Relaxed surfaces of NpAs2 (P4/nmm)

Miller indices refer to the conventional cell with roughly a = 4.0 Å, c = 8.2 Å. A slab's termination, or an adsorbate's site, needn't be the most stable one. Unless it was free, the lattice is the bulk crystal's, which may come from another functional.

A (001) slab (8 As and 4 Np atoms), relaxed in RPBE:
12
Lattice="4.0005 0 0 0 4.0005 0 0 0 29.3393" pbc="T T F"
As 3 3 7.518
Np 1 1 8.252
As 3 1 10.579
As 1 3 10.579
Np 3 3 12.916
As 1 1 13.499
As 3 3 15.841
Np 1 1 16.424
As 3 1 18.761
As 1 3 18.761
Np 3 3 21.088
As 1 1 21.822

A (001) slab with H added as an adsorbate (16 As, 1 H and 8 Np atoms, net moment 0.9 μB), relaxed in RPBE with the first 16 atoms held:
25
Lattice="4.0005 4.0005 0 -4.0005 4.0005 0 0 0 29.3393" pbc="T T F"
As -1 3 6.268
As 3 3 6.268
Np 1 1 7.002
Np 1 5.001 7.002
As -1 1 9.329
As -3 3 9.329
As 1 3 9.329
As -1 5.001 9.329
Np -1 3 11.666
Np 3 3 11.666
As 1 1 12.249
As 1 5.001 12.249
As -1 3 14.591
As 3 3 14.591
Np 1 1 15.174
Np 1 5.001 15.174
As -0.981 1 17.51
As -3 3.019 17.51
As 1 2.982 17.51
As -1.019 5.001 17.51
Np -1 3 19.82
Np 3 3 19.82
As 1 5.001 20.556
As 1 1 20.808
H 1 1 22.346

A (001) slab with CO added as an adsorbate (16 As, 1 C, 8 Np and 1 O atoms, net moment 5.7 μB), relaxed in RPBE with the first 16 atoms held:
26
Lattice="4.0005 4.0005 0 -4.0005 4.0005 0 0 0 29.3393" pbc="T T F"
As -1 3 6.268
As 3 3 6.268
Np 1 1 7.002
Np 1 5.001 7.002
As -1 1 9.329
As -3 3 9.329
As 1 3 9.329
As -1 5.001 9.329
Np -1 3 11.666
Np 3 3 11.666
As 1 1 12.249
As 1 5.001 12.249
As -1 3 14.591
As 3 3 14.591
Np 1 1 15.174
Np 1 5.001 15.174
As 1.002 3 17.503
As -1 5.004 17.503
As 3 4.998 17.503
As 0.997 7.001 17.503
Np -1 3.001 19.809
Np 3 3.001 19.879
As 1 1.001 20.567
As 1 5.001 20.567
C 2.995 3.011 22.393
O 2.993 3.015 23.543
